Relaxed structures from a DFT study of an adlayer of atomic F on Al-terminated RuAl(100)

They can include metastable forms and reference structures, such as a clean host or a free molecule. Learned potentials proposed many of the starting structures, and made any amorphous part.

A slab (Al48FRu36), relaxed in rev-vdW-DF2 with the first 48 atoms held:
85
Lattice="10.7907 0 0 -4.1503 9.9606 0 0 0 25" pbc="T T F"
Al 0 0 6
Al 4.15 0.83 6
Al 8.3 1.66 6
Al 1.66 2.49 6
Al 5.81 3.32 6
Al -0.83 4.15 6
Al 3.32 4.98 6
Al 7.471 5.81 6
Al 0.83 6.64 6
Al 4.98 7.471 6
Al -1.66 8.3 6
Al 2.49 9.131 6
Ru 2.075 0.415 7.496
Ru 6.225 1.245 7.496
Ru -0.415 2.075 7.496
Ru 3.735 2.905 7.496
Ru 7.886 3.735 7.496
Ru 1.245 4.565 7.496
Ru 5.395 5.395 7.496
Ru -1.245 6.225 7.496
Ru 2.905 7.056 7.496
Ru 7.055 7.886 7.496
Ru 0.415 8.716 7.496
Ru 4.565 9.546 7.496
Al 0 0 8.993
Al 4.15 0.83 8.993
Al 8.3 1.66 8.993
Al 1.66 2.49 8.993
Al 5.81 3.32 8.993
Al -0.83 4.15 8.993
Al 3.32 4.98 8.993
Al 7.471 5.81 8.993
Al 0.83 6.64 8.993
Al 4.98 7.471 8.993
Al -1.66 8.3 8.993
Al 2.49 9.131 8.993
Ru 2.075 0.415 10.489
Ru 6.225 1.245 10.489
Ru -0.415 2.075 10.489
Ru 3.735 2.905 10.489
Ru 7.886 3.735 10.489
Ru 1.245 4.565 10.489
Ru 5.395 5.395 10.489
Ru -1.245 6.225 10.489
Ru 2.905 7.056 10.489
Ru 7.055 7.886 10.489
Ru 0.415 8.716 10.489
Ru 4.565 9.546 10.489
Al 10.789 0.001 11.967
Al 4.152 0.833 11.972
Al 8.302 1.659 11.972
Al 1.668 2.493 11.973
Al 5.81 3.32 11.988
Al -0.838 4.147 11.973
Al 3.319 4.981 11.972
Al 7.468 5.807 11.971
Al 0.832 6.639 11.967
Al 4.98 7.462 11.973
Al -1.66 8.3 11.966
Al 2.49 9.139 11.973
Ru 2.074 0.413 13.524
Ru 6.223 1.266 13.537
Ru -0.408 2.075 13.53
Ru 3.755 2.911 13.537
Ru 7.865 3.729 13.538
Ru 1.238 4.566 13.53
Ru 5.397 5.374 13.538
Ru -1.245 6.227 13.524
Ru 2.902 7.061 13.53
Ru 7.056 7.887 13.524
Ru 0.413 8.714 13.524
Ru 4.568 9.54 13.53
Al 0 0 14.796
Al 4.152 0.834 14.788
Al 8.301 1.659 14.791
Al 1.682 2.495 14.789
Al -0.853 4.146 14.789
Al 3.319 4.981 14.791
Al 7.468 5.807 14.788
Al 0.83 6.64 14.796
Al 4.984 7.448 14.789
Al -1.66 8.3 14.794
Al 2.486 9.153 14.789
Al 5.811 3.32 15.029
F 5.802 3.318 16.737

A slab (Al48FRu36), relaxed in rev-vdW-DF2 with the first 48 atoms held:
85
Lattice="10.7907 0 0 -4.1503 9.9606 0 0 0 25" pbc="T T F"
Al 0 0 6
Al 4.15 0.83 6
Al 8.3 1.66 6
Al 1.66 2.49 6
Al 5.81 3.32 6
Al -0.83 4.15 6
Al 3.32 4.98 6
Al 7.471 5.81 6
Al 0.83 6.64 6
Al 4.98 7.471 6
Al -1.66 8.3 6
Al 2.49 9.131 6
Ru 2.075 0.415 7.496
Ru 6.225 1.245 7.496
Ru -0.415 2.075 7.496
Ru 3.735 2.905 7.496
Ru 7.886 3.735 7.496
Ru 1.245 4.565 7.496
Ru 5.395 5.395 7.496
Ru -1.245 6.225 7.496
Ru 2.905 7.056 7.496
Ru 7.055 7.886 7.496
Ru 0.415 8.716 7.496
Ru 4.565 9.546 7.496
Al 0 0 8.993
Al 4.15 0.83 8.993
Al 8.3 1.66 8.993
Al 1.66 2.49 8.993
Al 5.81 3.32 8.993
Al -0.83 4.15 8.993
Al 3.32 4.98 8.993
Al 7.471 5.81 8.993
Al 0.83 6.64 8.993
Al 4.98 7.471 8.993
Al -1.66 8.3 8.993
Al 2.49 9.131 8.993
Ru 2.075 0.415 10.489
Ru 6.225 1.245 10.489
Ru -0.415 2.075 10.489
Ru 3.735 2.905 10.489
Ru 7.886 3.735 10.489
Ru 1.245 4.565 10.489
Ru 5.395 5.395 10.489
Ru -1.245 6.225 10.489
Ru 2.905 7.056 10.489
Ru 7.055 7.886 10.489
Ru 0.415 8.716 10.489
Ru 4.565 9.546 10.489
Al 0 0 11.99
Al 4.126 0.846 11.975
Al 8.328 1.653 11.963
Al 1.672 2.482 11.984
Al 5.794 3.343 11.963
Al -0.825 4.147 11.965
Al 3.32 4.98 11.99
Al 7.466 5.814 11.965
Al 0.847 6.618 11.963
Al 4.969 7.478 11.984
Al -1.688 8.307 11.963
Al 2.514 9.114 11.975
Ru 6.233 1.257 13.425
Ru 0.407 8.704 13.425
Ru -0.409 2.074 13.53
Ru 7.889 3.74 13.52
Ru 1.248 4.561 13.531
Ru 5.392 5.4 13.53
Ru -1.249 6.22 13.52
Ru 7.05 7.886 13.531
Ru 2.107 0.416 13.596
Ru 3.746 2.876 13.596
Ru 2.894 7.085 13.596
Ru 4.534 9.544 13.596
Al 0 0 14.799
Al 8.277 1.672 14.78
Al 1.654 2.494 14.825
Al 5.83 3.304 14.78
Al -0.824 4.146 14.793
Al 3.32 4.98 14.799
Al 7.464 5.814 14.793
Al 0.81 6.657 14.78
Al 4.987 7.466 14.825
Al -1.637 8.289 14.78
Al 4.26 0.756 14.897
Al 2.38 9.204 14.897
F 5.394 0 16.302

A slab (Al48F6Ru36), relaxed in rev-vdW-DF2 with the first 48 atoms held:
90
Lattice="10.7907 0 0 -4.1503 9.9606 0 0 0 25" pbc="T T F"
Al 0 0 6
Al 4.15 0.83 6
Al 8.3 1.66 6
Al 1.66 2.49 6
Al 5.81 3.32 6
Al -0.83 4.15 6
Al 3.32 4.98 6
Al 7.471 5.81 6
Al 0.83 6.64 6
Al 4.98 7.471 6
Al -1.66 8.3 6
Al 2.49 9.131 6
Ru 2.075 0.415 7.496
Ru 6.225 1.245 7.496
Ru -0.415 2.075 7.496
Ru 3.735 2.905 7.496
Ru 7.886 3.735 7.496
Ru 1.245 4.565 7.496
Ru 5.395 5.395 7.496
Ru -1.245 6.225 7.496
Ru 2.905 7.056 7.496
Ru 7.055 7.886 7.496
Ru 0.415 8.716 7.496
Ru 4.565 9.546 7.496
Al 0 0 8.993
Al 4.15 0.83 8.993
Al 8.3 1.66 8.993
Al 1.66 2.49 8.993
Al 5.81 3.32 8.993
Al -0.83 4.15 8.993
Al 3.32 4.98 8.993
Al 7.471 5.81 8.993
Al 0.83 6.64 8.993
Al 4.98 7.471 8.993
Al -1.66 8.3 8.993
Al 2.49 9.131 8.993
Ru 2.075 0.415 10.489
Ru 6.225 1.245 10.489
Ru -0.415 2.075 10.489
Ru 3.735 2.905 10.489
Ru 7.886 3.735 10.489
Ru 1.245 4.565 10.489
Ru 5.395 5.395 10.489
Ru -1.245 6.225 10.489
Ru 2.905 7.056 10.489
Ru 7.055 7.886 10.489
Ru 0.415 8.716 10.489
Ru 4.565 9.546 10.489
Al 4.15 0.83 12.039
Al 8.23 1.707 11.965
Al 1.738 2.438 11.973
Al -0.908 4.202 11.973
Al 3.39 4.934 11.965
Al 7.47 5.81 12.039
Al 0.76 6.687 11.965
Al 5.058 7.419 11.973
Al 2.412 9.182 11.973
Al -4.08 9.914 11.965
Al 5.81 3.32 12.06
Al -1.66 8.3 12.06
Ru -0.414 2.077 13.315
Ru 1.244 4.564 13.314
Ru 2.906 7.057 13.315
Ru 4.564 9.544 13.315
Ru 2.042 0.42 13.636
Ru 6.258 1.24 13.636
Ru 3.718 2.934 13.636
Ru 7.903 3.707 13.636
Ru 5.363 5.4 13.636
Ru -1.212 6.221 13.636
Ru 7.038 7.914 13.636
Ru 0.432 8.687 13.636
Al 4.15 0.83 14.845
Al 7.471 5.81 14.845
Al 10.68 0.074 14.868
Al 8.411 1.586 14.868
Al 1.558 2.558 14.858
Al -0.728 4.082 14.858
Al 3.209 5.054 14.868
Al 0.941 6.567 14.868
Al 4.878 7.539 14.858
Al 2.593 9.062 14.858
Al 5.811 3.32 15.088
Al -1.66 8.3 15.088
F 9.546 0.83 16.21
F 0.415 3.32 16.2
F 2.075 5.811 16.21
F 3.735 8.3 16.2
F 5.81 3.32 16.783
F -1.66 8.3 16.783

A slab (Al48F6Ru36), relaxed in rev-vdW-DF2 with the first 48 atoms held:
90
Lattice="10.7907 0 0 -4.1503 9.9606 0 0 0 25" pbc="T T F"
Al 0 0 6
Al 4.15 0.83 6
Al 8.3 1.66 6
Al 1.66 2.49 6
Al 5.81 3.32 6
Al -0.83 4.15 6
Al 3.32 4.98 6
Al 7.471 5.81 6
Al 0.83 6.64 6
Al 4.98 7.471 6
Al -1.66 8.3 6
Al 2.49 9.131 6
Ru 2.075 0.415 7.496
Ru 6.225 1.245 7.496
Ru -0.415 2.075 7.496
Ru 3.735 2.905 7.496
Ru 7.886 3.735 7.496
Ru 1.245 4.565 7.496
Ru 5.395 5.395 7.496
Ru -1.245 6.225 7.496
Ru 2.905 7.056 7.496
Ru 7.055 7.886 7.496
Ru 0.415 8.716 7.496
Ru 4.565 9.546 7.496
Al 0 0 8.993
Al 4.15 0.83 8.993
Al 8.3 1.66 8.993
Al 1.66 2.49 8.993
Al 5.81 3.32 8.993
Al -0.83 4.15 8.993
Al 3.32 4.98 8.993
Al 7.471 5.81 8.993
Al 0.83 6.64 8.993
Al 4.98 7.471 8.993
Al -1.66 8.3 8.993
Al 2.49 9.131 8.993
Ru 2.075 0.415 10.489
Ru 6.225 1.245 10.489
Ru -0.415 2.075 10.489
Ru 3.735 2.905 10.489
Ru 7.886 3.735 10.489
Ru 1.245 4.565 10.489
Ru 5.395 5.395 10.489
Ru -1.245 6.225 10.489
Ru 2.905 7.056 10.489
Ru 7.055 7.886 10.489
Ru 0.415 8.716 10.489
Ru 4.565 9.546 10.489
Al 8.227 1.708 11.967
Al 1.731 2.434 11.971
Al 5.811 3.321 12.033
Al -0.902 4.2 11.967
Al 3.393 4.931 11.967
Al 7.47 5.81 12.033
Al 0.76 6.697 11.971
Al 5.054 7.423 11.967
Al 2.411 9.174 11.971
Al -4.071 9.917 11.971
Al 4.149 0.829 12.064
Al -1.659 8.302 12.064
Ru -0.416 2.075 13.317
Ru 1.245 4.565 13.312
Ru 2.906 7.055 13.317
Ru 4.565 9.546 13.312
Ru 6.244 1.214 13.625
Ru 3.7 2.911 13.625
Ru 7.92 3.712 13.639
Ru 5.361 5.418 13.639
Ru -1.209 6.22 13.625
Ru 7.036 7.916 13.625
Ru 2.067 0.42 13.654
Ru 0.422 8.711 13.654
Al 5.803 3.309 14.845
Al 7.478 5.822 14.845
Al 10.694 0.079 14.867
Al 8.402 1.575 14.859
Al 1.55 2.549 14.867
Al -0.713 4.089 14.859
Al 3.203 5.042 14.859
Al 0.94 6.582 14.867
Al 4.879 7.555 14.859
Al 2.586 9.052 14.867
Al 4.155 0.838 15.092
Al -1.665 8.293 15.092
F 9.534 0.835 16.205
F 0.406 3.329 16.205
F 2.084 5.802 16.205
F 3.746 8.295 16.205
F 4.258 0.995 16.774
F -1.771 8.139 16.775

A slab (Al48F6Ru36), relaxed in rev-vdW-DF2 with the first 48 atoms held:
90
Lattice="10.7907 0 0 -4.1503 9.9606 0 0 0 25" pbc="T T F"
Al 0 0 6
Al 4.15 0.83 6
Al 8.3 1.66 6
Al 1.66 2.49 6
Al 5.81 3.32 6
Al -0.83 4.15 6
Al 3.32 4.98 6
Al 7.471 5.81 6
Al 0.83 6.64 6
Al 4.98 7.471 6
Al -1.66 8.3 6
Al 2.49 9.131 6
Ru 2.075 0.415 7.496
Ru 6.225 1.245 7.496
Ru -0.415 2.075 7.496
Ru 3.735 2.905 7.496
Ru 7.886 3.735 7.496
Ru 1.245 4.565 7.496
Ru 5.395 5.395 7.496
Ru -1.245 6.225 7.496
Ru 2.905 7.056 7.496
Ru 7.055 7.886 7.496
Ru 0.415 8.716 7.496
Ru 4.565 9.546 7.496
Al 0 0 8.993
Al 4.15 0.83 8.993
Al 8.3 1.66 8.993
Al 1.66 2.49 8.993
Al 5.81 3.32 8.993
Al -0.83 4.15 8.993
Al 3.32 4.98 8.993
Al 7.471 5.81 8.993
Al 0.83 6.64 8.993
Al 4.98 7.471 8.993
Al -1.66 8.3 8.993
Al 2.49 9.131 8.993
Ru 2.075 0.415 10.489
Ru 6.225 1.245 10.489
Ru -0.415 2.075 10.489
Ru 3.735 2.905 10.489
Ru 7.886 3.735 10.489
Ru 1.245 4.565 10.489
Ru 5.395 5.395 10.489
Ru -1.245 6.225 10.489
Ru 2.905 7.056 10.489
Ru 7.055 7.886 10.489
Ru 0.415 8.716 10.489
Ru 4.565 9.546 10.489
Al 4.14 0.829 12.014
Al 8.247 1.673 11.967
Al 1.721 2.476 11.975
Al 5.822 3.307 12.022
Al -0.873 4.201 11.975
Al 3.362 4.983 11.963
Al 7.489 5.803 12.007
Al 0.812 6.681 11.977
Al 5.001 7.428 11.967
Al -1.666 8.313 12.027
Al 2.434 9.14 11.987
Al -4.123 9.915 11.969
Ru -0.417 2.079 13.325
Ru 1.253 4.6 13.392
Ru 4.53 9.517 13.402
Ru 5.426 5.359 13.536
Ru 2.884 7.08 13.51
Ru 2.015 0.442 13.62
Ru 6.246 1.245 13.572
Ru 3.732 2.914 13.581
Ru 7.93 3.687 13.63
Ru -1.213 6.236 13.578
Ru 7.062 7.905 13.57
Ru 0.394 8.702 13.573
Al 4.145 0.822 14.815
Al 3.308 5.014 14.769
Al 7.502 5.806 14.813
Al 4.968 7.456 14.763
Al 10.669 0.049 14.875
Al 8.388 1.567 14.889
Al 1.573 2.578 14.867
Al -0.722 4.111 14.877
Al 5.825 3.297 15.046
Al 0.846 6.639 15.001
Al 2.47 9.136 14.991
Al -1.671 8.318 15.052
F 9.578 0.853 16.203
F 0.4 3.279 16.19
F 5.783 3.358 16.735
F 0.968 6.326 16.654
F -1.811 8.356 16.734
F 2.706 9.208 16.66

A slab (Al48F6Ru36), relaxed in rev-vdW-DF2 with the first 48 atoms held:
90
Lattice="10.7907 0 0 -4.1503 9.9606 0 0 0 25" pbc="T T F"
Al 0 0 6
Al 4.15 0.83 6
Al 8.3 1.66 6
Al 1.66 2.49 6
Al 5.81 3.32 6
Al -0.83 4.15 6
Al 3.32 4.98 6
Al 7.471 5.81 6
Al 0.83 6.64 6
Al 4.98 7.471 6
Al -1.66 8.3 6
Al 2.49 9.131 6
Ru 2.075 0.415 7.496
Ru 6.225 1.245 7.496
Ru -0.415 2.075 7.496
Ru 3.735 2.905 7.496
Ru 7.886 3.735 7.496
Ru 1.245 4.565 7.496
Ru 5.395 5.395 7.496
Ru -1.245 6.225 7.496
Ru 2.905 7.056 7.496
Ru 7.055 7.886 7.496
Ru 0.415 8.716 7.496
Ru 4.565 9.546 7.496
Al 0 0 8.993
Al 4.15 0.83 8.993
Al 8.3 1.66 8.993
Al 1.66 2.49 8.993
Al 5.81 3.32 8.993
Al -0.83 4.15 8.993
Al 3.32 4.98 8.993
Al 7.471 5.81 8.993
Al 0.83 6.64 8.993
Al 4.98 7.471 8.993
Al -1.66 8.3 8.993
Al 2.49 9.131 8.993
Ru 2.075 0.415 10.489
Ru 6.225 1.245 10.489
Ru -0.415 2.075 10.489
Ru 3.735 2.905 10.489
Ru 7.886 3.735 10.489
Ru 1.245 4.565 10.489
Ru 5.395 5.395 10.489
Ru -1.245 6.225 10.489
Ru 2.905 7.056 10.489
Ru 7.055 7.886 10.489
Ru 0.415 8.716 10.489
Ru 4.565 9.546 10.489
Al 1.719 2.446 11.949
Al 3.379 4.965 11.944
Al -4.115 9.914 11.946
Al 4.16 0.824 12.048
Al 8.237 1.712 11.988
Al 5.834 3.318 12.026
Al -0.891 4.192 11.975
Al 7.475 5.809 12.033
Al 0.758 6.681 11.989
Al 5.049 7.429 11.964
Al 2.401 9.186 11.981
Al -1.649 8.274 12.053
Ru -0.37 2.072 13.348
Ru 1.263 4.528 13.343
Ru 2.899 7.071 13.323
Ru 4.546 9.546 13.323
Ru 2.022 0.4 13.53
Ru 3.708 2.951 13.522
Ru 7.931 3.713 13.645
Ru 5.362 5.425 13.627
Ru -1.208 6.208 13.645
Ru 7.038 7.915 13.626
Ru 6.222 1.218 13.697
Ru 0.414 8.724 13.687
Al 5.794 3.333 14.834
Al 3.212 5.066 14.845
Al 7.475 5.818 14.848
Al 10.673 0.06 14.853
Al 8.42 1.58 14.864
Al -0.681 4.066 14.875
Al 0.943 6.567 14.868
Al 4.878 7.557 14.858
Al 2.587 9.046 14.893
Al 4.014 0.909 14.965
Al 1.678 2.468 15.014
Al -1.67 8.295 15.072
F 9.539 0.831 16.218
F 0.449 3.299 16.226
F 2.095 5.799 16.215
F 3.752 8.29 16.226
F 2.902 1.679 16.319
F -1.718 8.335 16.768

A slab (Al48F10Ru36), relaxed in rev-vdW-DF2 with the first 48 atoms held:
94
Lattice="10.7907 0 0 -4.1503 9.9606 0 0 0 25" pbc="T T F"
Al 0 0 6
Al 4.15 0.83 6
Al 8.3 1.66 6
Al 1.66 2.49 6
Al 5.81 3.32 6
Al -0.83 4.15 6
Al 3.32 4.98 6
Al 7.471 5.81 6
Al 0.83 6.64 6
Al 4.98 7.471 6
Al -1.66 8.3 6
Al 2.49 9.131 6
Ru 2.075 0.415 7.496
Ru 6.225 1.245 7.496
Ru -0.415 2.075 7.496
Ru 3.735 2.905 7.496
Ru 7.886 3.735 7.496
Ru 1.245 4.565 7.496
Ru 5.395 5.395 7.496
Ru -1.245 6.225 7.496
Ru 2.905 7.056 7.496
Ru 7.055 7.886 7.496
Ru 0.415 8.716 7.496
Ru 4.565 9.546 7.496
Al 0 0 8.993
Al 4.15 0.83 8.993
Al 8.3 1.66 8.993
Al 1.66 2.49 8.993
Al 5.81 3.32 8.993
Al -0.83 4.15 8.993
Al 3.32 4.98 8.993
Al 7.471 5.81 8.993
Al 0.83 6.64 8.993
Al 4.98 7.471 8.993
Al -1.66 8.3 8.993
Al 2.49 9.131 8.993
Ru 2.075 0.415 10.489
Ru 6.225 1.245 10.489
Ru -0.415 2.075 10.489
Ru 3.735 2.905 10.489
Ru 7.886 3.735 10.489
Ru 1.245 4.565 10.489
Ru 5.395 5.395 10.489
Ru -1.245 6.225 10.489
Ru 2.905 7.056 10.489
Ru 7.055 7.886 10.489
Ru 0.415 8.716 10.489
Ru 4.565 9.546 10.489
Al 5.78 3.274 11.894
Al 7.501 5.856 11.894
Al 10.773 0.041 12.016
Al 4.119 0.783 11.977
Al 8.317 1.674 12.001
Al 1.616 2.491 12.016
Al -0.837 4.129 12.001
Al 3.327 5.001 12.001
Al 0.875 6.639 12.016
Al 4.963 7.456 12.001
Al -1.629 8.348 11.977
Al 2.508 9.09 12.016
Ru 6.206 1.244 13.428
Ru 3.742 2.887 13.428
Ru -1.252 6.243 13.428
Ru 7.074 7.886 13.428
Ru 7.697 3.861 13.469
Ru 5.584 5.27 13.469
Ru 2.041 0.437 13.566
Ru -0.484 2.121 13.626
Ru 1.245 4.565 13.554
Ru 2.974 7.01 13.626
Ru 0.449 8.693 13.566
Ru 4.565 9.545 13.554
Al 4.12 0.784 14.878
Al 8.176 1.747 14.898
Al -0.958 4.232 14.898
Al 3.448 4.899 14.898
Al 5.105 7.383 14.898
Al -1.63 8.346 14.879
Al 10.764 0.015 14.997
Al 1.636 2.508 14.997
Al 0.855 6.622 14.996
Al 2.516 9.115 14.997
Al 5.601 3.006 15.351
Al 7.68 6.124 15.351
F 4.689 1.639 16.349
F 7.147 2.524 16.285
F 4.561 4.248 16.286
F 8.72 4.882 16.286
F 6.134 6.607 16.285
F -2.2 7.491 16.348
F 1.789 2.698 16.659
F 0.7 6.429 16.658
F 2.632 9.329 16.659
F 6.493 9.757 16.658

A slab (Al48F10Ru36), relaxed in rev-vdW-DF2 with the first 48 atoms held:
94
Lattice="10.7907 0 0 -4.1503 9.9606 0 0 0 25" pbc="T T F"
Al 0 0 6
Al 4.15 0.83 6
Al 8.3 1.66 6
Al 1.66 2.49 6
Al 5.81 3.32 6
Al -0.83 4.15 6
Al 3.32 4.98 6
Al 7.471 5.81 6
Al 0.83 6.64 6
Al 4.98 7.471 6
Al -1.66 8.3 6
Al 2.49 9.131 6
Ru 2.075 0.415 7.496
Ru 6.225 1.245 7.496
Ru -0.415 2.075 7.496
Ru 3.735 2.905 7.496
Ru 7.886 3.735 7.496
Ru 1.245 4.565 7.496
Ru 5.395 5.395 7.496
Ru -1.245 6.225 7.496
Ru 2.905 7.056 7.496
Ru 7.055 7.886 7.496
Ru 0.415 8.716 7.496
Ru 4.565 9.546 7.496
Al 0 0 8.993
Al 4.15 0.83 8.993
Al 8.3 1.66 8.993
Al 1.66 2.49 8.993
Al 5.81 3.32 8.993
Al -0.83 4.15 8.993
Al 3.32 4.98 8.993
Al 7.471 5.81 8.993
Al 0.83 6.64 8.993
Al 4.98 7.471 8.993
Al -1.66 8.3 8.993
Al 2.49 9.131 8.993
Ru 2.075 0.415 10.489
Ru 6.225 1.245 10.489
Ru -0.415 2.075 10.489
Ru 3.735 2.905 10.489
Ru 7.886 3.735 10.489
Ru 1.245 4.565 10.489
Ru 5.395 5.395 10.489
Ru -1.245 6.225 10.489
Ru 2.905 7.056 10.489
Ru 7.055 7.886 10.489
Ru 0.415 8.716 10.489
Ru 4.565 9.546 10.489
Al 1.696 2.466 11.934
Al -0.83 4.15 11.889
Al 7.434 5.834 11.934
Al 10.75 0.014 11.994
Al 4.166 0.82 12.007
Al 8.292 1.648 12.014
Al 5.839 3.288 11.994
Al 3.291 5.013 11.994
Al 0.838 6.653 12.014
Al 4.965 7.481 12.007
Al -1.619 8.286 11.993
Al 2.49 9.131 12.006
Ru 2.029 0.416 13.466
Ru -0.349 2.196 13.466
Ru 3.717 2.947 13.466
Ru 7.972 3.843 13.467
Ru 1.159 4.458 13.466
Ru 5.414 5.353 13.466
Ru -1.312 6.104 13.467
Ru 7.101 7.885 13.466
Ru 6.222 1.258 13.594
Ru 2.909 7.043 13.593
Ru 0.402 8.714 13.593
Ru 4.579 9.547 13.594
Al 0.002 0.01 14.935
Al 4.066 0.886 14.911
Al 8.356 1.743 14.877
Al 5.819 3.326 14.935
Al 3.312 4.975 14.935
Al 0.775 6.558 14.877
Al 5.064 7.415 14.911
Al -1.662 8.29 14.935
Al 2.49 9.13 14.854
Al 1.788 2.404 15.128
Al 7.341 5.896 15.129
Al -0.831 4.151 15.653
F 3.04 1.57 16.302
F 8.968 2.662 16.33
F 0.661 3.157 16.347
F 8.469 5.145 16.348
F 0.162 5.638 16.329
F 6.089 6.73 16.302
F -0.018 0.173 16.609
F 5.977 3.371 16.609
F 3.153 4.932 16.609
F -1.64 8.128 16.609

A slab (Al48F10Ru36), relaxed in rev-vdW-DF2 with the first 48 atoms held:
94
Lattice="10.7907 0 0 -4.1503 9.9606 0 0 0 25" pbc="T T F"
Al 0 0 6
Al 4.15 0.83 6
Al 8.3 1.66 6
Al 1.66 2.49 6
Al 5.81 3.32 6
Al -0.83 4.15 6
Al 3.32 4.98 6
Al 7.471 5.81 6
Al 0.83 6.64 6
Al 4.98 7.471 6
Al -1.66 8.3 6
Al 2.49 9.131 6
Ru 2.075 0.415 7.496
Ru 6.225 1.245 7.496
Ru -0.415 2.075 7.496
Ru 3.735 2.905 7.496
Ru 7.886 3.735 7.496
Ru 1.245 4.565 7.496
Ru 5.395 5.395 7.496
Ru -1.245 6.225 7.496
Ru 2.905 7.056 7.496
Ru 7.055 7.886 7.496
Ru 0.415 8.716 7.496
Ru 4.565 9.546 7.496
Al 0 0 8.993
Al 4.15 0.83 8.993
Al 8.3 1.66 8.993
Al 1.66 2.49 8.993
Al 5.81 3.32 8.993
Al -0.83 4.15 8.993
Al 3.32 4.98 8.993
Al 7.471 5.81 8.993
Al 0.83 6.64 8.993
Al 4.98 7.471 8.993
Al -1.66 8.3 8.993
Al 2.49 9.131 8.993
Ru 2.075 0.415 10.489
Ru 6.225 1.245 10.489
Ru -0.415 2.075 10.489
Ru 3.735 2.905 10.489
Ru 7.886 3.735 10.489
Ru 1.245 4.565 10.489
Ru 5.395 5.395 10.489
Ru -1.245 6.225 10.489
Ru 2.905 7.056 10.489
Ru 7.055 7.886 10.489
Ru 0.415 8.716 10.489
Ru 4.565 9.546 10.489
Al 5.8 3.274 11.878
Al 7.484 5.861 11.908
Al -0.015 0.047 12.025
Al 4.121 0.778 11.976
Al 8.328 1.669 12.008
Al 1.629 2.48 12.002
Al -0.862 4.125 11.988
Al 3.329 5.004 11.99
Al 0.865 6.67 11.997
Al 4.961 7.452 12.016
Al -1.631 8.352 11.98
Al 2.519 9.075 12.032
Ru 6.215 1.24 13.431
Ru 3.782 2.908 13.399
Ru 1.216 4.593 13.448
Ru -1.26 6.242 13.425
Ru 7.077 7.901 13.441
Ru 7.688 3.86 13.471
Ru 5.544 5.242 13.482
Ru 2.053 0.449 13.591
Ru -0.461 2.143 13.65
Ru 0.452 8.697 13.568
Ru 4.575 9.536 13.576
Ru 2.974 6.941 13.67
Al 4.141 0.792 14.874
Al 8.202 1.728 14.892
Al 1.691 2.569 14.885
Al -0.994 4.246 14.888
Al 5.1 7.371 14.901
Al -1.62 8.346 14.883
Al 10.773 0.036 15.019
Al 0.828 6.631 14.98
Al 2.526 9.087 15
Al 3.376 4.78 15.059
Al 5.692 2.967 15.347
Al 7.68 6.146 15.35
F 2.284 3.63 16.245
F 7.21 2.453 16.313
F 4.797 4.256 16.282
F 8.683 4.885 16.29
F 6.139 6.634 16.292
F 4.691 1.647 16.355
F -2.191 7.504 16.363
F 0.668 6.284 16.623
F 2.583 9.267 16.672
F 6.612 9.918 16.701

A slab (Al48F10Ru36), relaxed in rev-vdW-DF2 with the first 48 atoms held:
94
Lattice="10.7907 0 0 -4.1503 9.9606 0 0 0 25" pbc="T T F"
Al 0 0 6
Al 4.15 0.83 6
Al 8.3 1.66 6
Al 1.66 2.49 6
Al 5.81 3.32 6
Al -0.83 4.15 6
Al 3.32 4.98 6
Al 7.471 5.81 6
Al 0.83 6.64 6
Al 4.98 7.471 6
Al -1.66 8.3 6
Al 2.49 9.131 6
Ru 2.075 0.415 7.496
Ru 6.225 1.245 7.496
Ru -0.415 2.075 7.496
Ru 3.735 2.905 7.496
Ru 7.886 3.735 7.496
Ru 1.245 4.565 7.496
Ru 5.395 5.395 7.496
Ru -1.245 6.225 7.496
Ru 2.905 7.056 7.496
Ru 7.055 7.886 7.496
Ru 0.415 8.716 7.496
Ru 4.565 9.546 7.496
Al 0 0 8.993
Al 4.15 0.83 8.993
Al 8.3 1.66 8.993
Al 1.66 2.49 8.993
Al 5.81 3.32 8.993
Al -0.83 4.15 8.993
Al 3.32 4.98 8.993
Al 7.471 5.81 8.993
Al 0.83 6.64 8.993
Al 4.98 7.471 8.993
Al -1.66 8.3 8.993
Al 2.49 9.131 8.993
Ru 2.075 0.415 10.489
Ru 6.225 1.245 10.489
Ru -0.415 2.075 10.489
Ru 3.735 2.905 10.489
Ru 7.886 3.735 10.489
Ru 1.245 4.565 10.489
Ru 5.395 5.395 10.489
Ru -1.245 6.225 10.489
Ru 2.905 7.056 10.489
Ru 7.055 7.886 10.489
Ru 0.415 8.716 10.489
Ru 4.565 9.546 10.489
Al 5.781 3.267 11.895
Al 7.508 5.854 11.923
Al -0.008 0.038 11.997
Al 4.135 0.784 11.998
Al 8.313 1.672 11.984
Al 1.641 2.494 12.007
Al -0.847 4.172 11.985
Al 3.327 4.998 12.001
Al 0.873 6.637 12.014
Al 4.978 7.429 11.991
Al -1.645 8.355 11.98
Al 2.47 9.091 12.001
Ru 3.751 2.889 13.438
Ru -1.247 6.27 13.439
Ru 6.27 1.257 13.467
Ru -0.481 2.17 13.514
Ru 7.686 3.789 13.508
Ru 5.598 5.25 13.473
Ru 7.058 7.916 13.464
Ru 4.533 9.515 13.472
Ru 2.025 0.444 13.599
Ru 1.247 4.564 13.569
Ru 2.97 7.01 13.619
Ru 0.43 8.688 13.573
Al 10.666 0.098 14.894
Al 4.144 0.792 14.868
Al -0.973 4.256 14.873
Al 3.462 4.901 14.893
Al 5.095 7.349 14.877
Al -1.643 8.351 14.902
Al 1.635 2.514 14.987
Al 0.858 6.618 15.009
Al 2.49 9.102 14.977
Al 8.311 1.631 15.079
Al 7.668 6.121 15.332
Al 5.645 2.997 15.371
F 9.561 0.778 16.266
F 7.182 2.494 16.329
F 4.573 4.235 16.288
F 8.712 4.897 16.285
F 6.12 6.62 16.298
F 4.705 1.634 16.355
F -2.232 7.521 16.378
F 2.706 9.343 16.631
F 1.64 2.547 16.671
F 0.734 6.474 16.68
